Relaxed point defects in Ga4Sb2SnSe (I-4)

Each is one defect in a periodic cell, named by the atoms that it adds and removes. Nearby atoms may have rearranged, and its site needn't be the most stable one. Unless it was free, the lattice is the bulk crystal's, which may come from another functional.

Sb in place of one Se atom (Ga48Sb25Se11Sn12, charge -1), relaxed in r2SCAN+rVV10:
96
Lattice="-9.1136 -9.1136 -5.9686 9.1136 -9.1136 -5.9686 6.0758 -6.0758 11.9371" pbc="T T T"
Ga 1.564 -16.724 -10.459
Sb -0.003 -15.183 -8.941
Ga 1.529 -19.718 -7.464
Ga -4.561 -13.614 -7.473
Ga 1.528 -13.605 -7.418
Sn 0.042 -18.237 -5.985
Sb -3.059 -15.165 -5.999
Sb 3.06 -15.208 -5.998
Sn 6.063 -12.16 -5.959
Sn -0.046 -12.144 -5.982
Sb -3.042 -9.118 -5.97
Sb 9.107 -9.114 -5.961
Sb 3.026 -9.123 -5.946
Ga 4.623 -19.779 -4.487
Ga 1.504 -16.707 -4.52
Ga -1.505 -13.674 -4.513
Ga 4.597 -13.699 -4.495
Ga -4.625 -10.611 -4.494
Ga 1.446 -10.646 -4.498
Ga 7.529 -10.618 -4.498
Ga -1.451 -7.624 -4.514
Ga 4.616 -7.623 -4.495
Sb 3.053 -18.248 -2.991
Sb -0.003 -15.196 -2.983
Se 6.065 -15.196 -2.981
Sb 9.109 -12.18 -3.002
Sb -3.059 -12.138 -2.985
Sb 3.056 -12.134 -2.963
Se -6.085 -9.115 -2.99
Se -0.008 -9.128 -2.987
Se 6.094 -9.104 -2.979
Sb -3.023 -6.081 -3.001
Sb 3.016 -6.101 -2.983
Ga 4.574 -22.717 -1.465
Ga -1.521 -16.697 -1.455
Ga 4.548 -16.64 -1.462
Ga 1.509 -13.69 -1.454
Ga 7.565 -13.733 -1.475
Ga -1.495 -10.588 -1.467
Ga 4.586 -10.552 -1.478
Ga -4.557 -7.655 -1.494
Ga 1.488 -7.679 -1.47
Ga -1.508 -4.499 -1.467
Ga 7.586 -7.649 -1.449
Sb 6.069 -18.22 0.001
Sn 9.107 -15.182 0.009
Sn 3.047 -15.144 0.019
Sb 0.016 -12.132 0.034
Sb 6.081 -12.137 -0.007
Sn -3.041 -9.126 -0.003
Sn 3.036 -9.118 0.014
Sb -0.006 -6.091 -0.004
Sn 3.036 -3.039 -0.006
Ga 1.576 -16.714 1.448
Ga -1.582 -13.664 1.449
Ga 4.497 -19.727 1.469
Ga 7.651 -16.729 1.474
Ga 4.53 -13.646 1.484
Ga 10.568 -13.644 1.476
Ga 1.571 -10.634 1.501
Ga 7.663 -10.631 1.458
Ga -1.59 -7.582 1.474
Ga 4.5 -7.559 1.459
Ga 1.578 -4.59 1.454
Se 3.032 -18.222 2.973
Se 9.111 -18.232 2.99
Sb -0.009 -15.195 2.984
Sb 6.105 -15.166 2.996
Sb 12.122 -15.183 3.018
Se -3.028 -12.165 2.983
Se 3.028 -12.164 2.989
Se 9.117 -12.139 2.985
Sb -0.005 -9.096 3.01
Sb 6.052 -9.129 2.987
Se 3.037 -6.073 2.984
Ga 10.594 -16.771 4.514
Ga 4.544 -16.744 4.468
Ga 1.528 -13.617 4.498
Ga 7.632 -13.595 4.513
Ga -1.544 -10.691 4.502
Ga 4.521 -10.696 4.481
Ga 10.606 -10.678 4.502
Ga 1.541 -7.519 4.511
Ga 4.551 -4.629 4.509
Sn -0.008 -12.156 5.974
Sn 6.066 -12.143 5.961
Sn 12.141 -12.147 5.972
Sb 3.039 -9.113 5.975
Sb 9.095 -9.134 6.003
Sn 6.062 -6.123 5.986
Sb 3.042 -3.045 5.972
Ga 1.455 -10.614 7.438
Ga 7.523 -10.63 7.457
Ga 4.58 -7.599 7.475
Se 6.062 -9.115 8.962
Ga 7.566 -7.653 10.469
